Relaxed crystal structures

Mg4SnO5 (R-3m), relaxed in r2SCAN+rVV10:
{"group": "R-3m", "cell": {"a": 2.986, "c": 41.844}, "sites": [["Mg", "6c", 0, 0, 0.1973], ["Mg", "6c", 0, 0, 0.2596], ["Sn", "3a", 0, 0, 0], ["O", "3b", 0, 0, 0.5], ["O", "6c", 0, 0, 0.0478], ["O", "6c", 0, 0, 0.4373]]}

Mg4SnO5 (Cmcm), relaxed in r2SCAN+rVV10:
{"group": "Cmcm", "cell": {"a": 4.073, "b": 29.99, "c": 4.073}, "sites": [["Mg", "4c", 0, 0.1071, 0.25], ["Mg", "4c", 0, 0.3941, 0.25], ["Mg", "4c", 0, 0.9643, 0.25], ["Mg", "4c", 0, 0.5358, 0.25], ["Sn", "4c", 0, 0.2148, 0.25], ["O", "4c", 0, 0.0356, 0.25], ["O", "4c", 0, 0.4645, 0.25], ["O", "4c", 0, 0.8924, 0.25], ["O", "4c", 0, 0.6076, 0.25], ["O", "4c", 0, 0.75, 0.25]]}

Mg4SnO5 (I4/mmm), relaxed in r2SCAN+rVV10:
{"group": "I4/mmm", "cell": {"a": 4.123, "c": 25.649}, "sites": [["Mg", "2a", 0, 0, 0], ["Mg", "2b", 0, 0, 0.5], ["Mg", "8g", 0, 0.5, 0.0829], ["Mg", "4e", 0, 0, 0.3377], ["Sn", "4e", 0, 0, 0.2043], ["O", "4c", 0, 0.5, 0], ["O", "4e", 0, 0, 0.0814], ["O", "4e", 0, 0, 0.4157], ["O", "8g", 0, 0.5, 0.1686]]}

Mg4SnO5 (I4/mmm), relaxed in r2SCAN+rVV10:
{"group": "I4/mmm", "cell": {"a": 4.127, "c": 103.168}, "sites": [["Mg", "2a", 0, 0, 0], ["Mg", "2b", 0, 0, 0.5], ["O", "4c", 0, 0.5, 0], ["Mg", "8g", 0, 0.5, 0.0205], ["O", "4e", 0, 0, 0.0205], ["O", "4e", 0, 0, 0.4795], ["O", "8g", 0, 0.5, 0.0411], ["Mg", "4e", 0, 0, 0.0411], ["Mg", "4e", 0, 0, 0.4589], ["Mg", "8g", 0, 0.5, 0.0616], ["O", "4e", 0, 0, 0.0616], ["O", "4e", 0, 0, 0.4384], ["O", "8g", 0, 0.5, 0.0822], ["Mg", "4e", 0, 0, 0.0822], ["Mg", "4e", 0, 0, 0.4178], ["Mg", "8g", 0, 0.5, 0.1027], ["O", "4e", 0, 0, 0.1027], ["O", "4e", 0, 0, 0.3973], ["O", "8g", 0, 0.5, 0.1232], ["Mg", "4e", 0, 0, 0.1233], ["Mg", "4e", 0, 0, 0.3769], ["Mg", "8g", 0, 0.5, 0.1438], ["O", "4e", 0, 0, 0.1434], ["O", "4e", 0, 0, 0.3558], ["O", "8g", 0, 0.5, 0.1653], ["Mg", "4e", 0, 0, 0.3365], ["Sn", "4e", 0, 0, 0.1743], ["Sn", "4e", 0, 0, 0.3027], ["O", "8g", 0, 0.5, 0.2072], ["Sn", "4e", 0, 0, 0.217], ["Sn", "4e", 0, 0, 0.2599], ["O", "4d", 0, 0.5, 0.25]]}

Mg4SnO5 (C2), relaxed in r2SCAN+rVV10:
{"group": "C2", "cell": {"a": 5.198, "b": 9.034, "c": 14.905, "beta": 105.84}, "sites": [["O", "2a", 0, 0, 0], ["O", "2a", 0, 0.3329, 0], ["O", "2a", 0, 0.6678, 0], ["Mg", "4c", 0.7309, 0.0008, 0.0844], ["Mg", "4c", 0.7328, 0.3349, 0.084], ["Mg", "4c", 0.7343, 0.6651, 0.0839], ["O", "4c", 0.4624, 0.0014, 0.1666], ["O", "4c", 0.4666, 0.3322, 0.169], ["O", "4c", 0.4675, 0.6665, 0.1689], ["Mg", "4c", 0.1884, -0.0002, 0.2548], ["Mg", "4c", 0.2001, 0.3285, 0.249], ["Mg", "4c", 0.2073, 0.6734, 0.2547], ["O", "4c", 0.9083, -0.0025, 0.3277], ["O", "4c", 0.9387, 0.3411, 0.3302], ["O", "4c", 0.9394, 0.6584, 0.3398], ["Sn", "4c", 0.6796, -0.0141, 0.4146], ["Sn", "2b", 0, 0.7252, 0.5]]}

Mg4SnO5 (I4), relaxed in r2SCAN+rVV10:
{"group": "I4", "cell": {"a": 6.575, "c": 5.278}, "sites": [["Sn", "2a", 0, 0, 0.046], ["Mg", "8c", 0.2042, 0.3999, 0.0173], ["O", "2a", 0, 0, 0.4416], ["O", "8c", 0.3226, 0.1214, 0.1334]]}

SrMg4O5 (I4), relaxed in r2SCAN+rVV10:
{"group": "I4", "cell": {"a": 6.757, "c": 5.01}, "sites": [["Sr", "2a", 0, 0, 0.046], ["Mg", "8c", 0.2041, 0.4032, 0.0478], ["O", "2a", 0, 0, 0.5548], ["O", "8c", 0.3238, 0.124, 0.1491]]}

Mg4SnO5 (C2/m), relaxed in r2SCAN+rVV10:
{"group": "C2/m", "cell": {"a": 9.552, "b": 4.11, "c": 12.522, "beta": 114.08}, "sites": [["Mg", "4i", 0.87, 0, 0.0396], ["Mg", "4i", 0.6186, 0, 0.1228], ["Mg", "4i", 0.3594, 0, 0.2139], ["Mg", "4i", 0.0918, 0, 0.2766], ["Sn", "4i", 0.8244, 0, 0.4225], ["O", "4i", 0.3722, 0, 0.0424], ["O", "4i", 0.1138, 0, 0.1213], ["O", "4i", 0.8618, 0, 0.2078], ["O", "4i", 0.6018, 0, 0.2871], ["O", "4i", 0.3223, 0, 0.3618]]}

Mg4SnO5 (P4mm), relaxed in r2SCAN+rVV10:
{"group": "P4mm", "cell": {"a": 4.162, "c": 50.067}, "sites": [["Mg", "1a", 0, 0, 0], ["Mg", "1b", 0.5, 0.5, 0], ["O", "2c", 0.5, 0, -0.0003], ["O", "1a", 0, 0, 0.0421], ["O", "1b", 0.5, 0.5, 0.0421], ["Mg", "2c", 0.5, 0, 0.0421], ["Mg", "1a", 0, 0, 0.0842], ["Mg", "1b", 0.5, 0.5, 0.0842], ["O", "2c", 0.5, 0, 0.0842], ["O", "1a", 0, 0, 0.1263], ["O", "1b", 0.5, 0.5, 0.1262], ["Mg", "2c", 0.5, 0, 0.1263], ["Mg", "1a", 0, 0, 0.1678], ["Mg", "1b", 0.5, 0.5, 0.1688], ["O", "2c", 0.5, 0, 0.1686], ["O", "1a", 0, 0, 0.2134], ["O", "1b", 0.5, 0.5, 0.2087], ["Mg", "2c", 0.5, 0, 0.2118], ["Sn", "1a", 0, 0, 0.2551], ["O", "2c", 0.5, 0, 0.2557], ["O", "1a", 0, 0, 0.2956], ["O", "1b", 0.5, 0.5, 0.3035], ["Mg", "2c", 0.5, 0, 0.2996], ["Sn", "1b", 0.5, 0.5, 0.3439], ["O", "2c", 0.5, 0, 0.3439], ["O", "1a", 0, 0, 0.3921], ["O", "1b", 0.5, 0.5, 0.3844], ["Mg", "2c", 0.5, 0, 0.3882], ["Sn", "1a", 0, 0, 0.4325], ["O", "2c", 0.5, 0, 0.4325], ["O", "1a", 0, 0, 0.473], ["O", "1b", 0.5, 0.5, 0.4809], ["Mg", "2c", 0.5, 0, 0.4769], ["Sn", "1b", 0.5, 0.5, 0.5214], ["O", "2c", 0.5, 0, 0.5208], ["O", "1a", 0, 0, 0.5678], ["O", "1b", 0.5, 0.5, 0.5631], ["Mg", "2c", 0.5, 0, 0.5647], ["Mg", "1a", 0, 0, 0.6077], ["Mg", "1b", 0.5, 0.5, 0.6087], ["O", "2c", 0.5, 0, 0.6079], ["O", "1a", 0, 0, 0.6502], ["O", "1b", 0.5, 0.5, 0.6502], ["Mg", "2c", 0.5, 0, 0.6502], ["Mg", "1a", 0, 0, 0.6923], ["Mg", "1b", 0.5, 0.5, 0.6923], ["O", "2c", 0.5, 0, 0.6923], ["O", "1a", 0, 0, 0.7344], ["O", "1b", 0.5, 0.5, 0.7344], ["Mg", "2c", 0.5, 0, 0.7344], ["Mg", "1a", 0, 0, 0.7765], ["Mg", "1b", 0.5, 0.5, 0.7765], ["O", "2c", 0.5, 0, 0.7765], ["O", "1a", 0, 0, 0.8188], ["O", "1b", 0.5, 0.5, 0.8188], ["Mg", "2c", 0.5, 0, 0.8186], ["Sn", "1a", 0, 0, 0.8811], ["Sn", "1b", 0.5, 0.5, 0.8812], ["Sn", "2c", 0.5, 0, 0.9375]]}

Mg4SnO5 (I4/m), relaxed in r2SCAN+rVV10:
{"group": "I4/m", "cell": {"a": 15.855, "c": 4.172}, "sites": [["Sn", "8h", 0.1614, 0.0853, 0], ["O", "8h", 0.2062, 0.1093, 0.5], ["O", "8h", 0.188, 0.2238, 0], ["Mg", "8h", 0.1929, 0.2315, 0.5], ["O", "8h", 0.289, 1.0258, 0], ["Mg", "8h", 0.2944, 1.0259, 0.5], ["Mg", "8h", 0.0978, 0.3119, 0], ["O", "8h", 0.0983, 0.3139, 0.5], ["Mg", "8h", 0.4187, 0.0566, 0], ["O", "8h", 0.421, 0.0561, 0.5]]}

MgO (I4/m), relaxed in r2SCAN+rVV10:
{"group": "I4/m", "cell": {"a": 16.161, "c": 4.099}, "sites": [["Mg", "8h", 0.2499, 0.11, 0], ["O", "8h", 0.2484, 0.1095, 0.5], ["O", "8h", 0.1913, 0.2197, 0], ["Mg", "8h", 0.1951, 0.2208, 0.5], ["O", "8h", 0.2963, 0.9952, 0], ["Mg", "8h", 0.2988, 0.997, 0.5], ["Mg", "8h", 0.1273, 0.3304, 0], ["O", "8h", 0.1278, 0.3317, 0.5], ["Mg", "8h", 0.4172, 0.0397, 0], ["O", "8h", 0.4177, 0.0404, 0.5]]}

Mg2SnO4 (I4/mmm), relaxed in r2SCAN+rVV10:
{"group": "I4/mmm", "cell": {"a": 4.137, "c": 8.919}, "sites": [["Sn", "2a", 0, 0, 0], ["Mg", "4d", 0, 0.5, 0.25], ["O", "4c", 0, 0.5, 0], ["O", "4e", 0, 0, 0.2277]]}

Mg4SnO5 (P21/c), relaxed in r2SCAN+rVV10:
{"group": "P2_1/c", "cell": {"a": 30.656, "b": 5.923, "c": 5.162, "beta": 89.87}, "sites": [["Mg", "4e", 0.0395, 0.125, 0.083], ["Mg", "4e", 0.0395, 0.625, 0.0831], ["Mg", "4e", 0.1185, 0.125, 0.7491], ["Mg", "4e", 0.1184, 0.625, 0.7492], ["Mg", "4e", 0.1975, 0.124, 0.4142], ["Mg", "4e", 0.1974, 0.6258, 0.4163], ["Mg", "4e", 0.2761, 0.6212, 0.0884], ["Mg", "4e", 0.2771, 0.1315, 0.0739], ["Sn", "4e", 0.3593, 0.5764, 0.7613], ["Sn", "4e", 0.4586, 0.5394, 0.3044], ["O", "4e", 0, 0.125, 0.75], ["O", "4e", 0.079, 0.1251, 0.416], ["O", "4e", 0.079, 0.6249, 0.4162], ["O", "4e", 0.1581, 0.1253, 0.0822], ["O", "4e", 0.1579, 0.6247, 0.0822], ["O", "4e", 0.2369, 0.627, 0.7469], ["O", "4e", 0.237, 0.1233, 0.7498], ["O", "4e", 0.3115, 0.1187, 0.4035], ["O", "4e", 0.3183, 0.6451, 0.4338], ["O", "4e", 0.482, 0.6458, 0.6685]]}
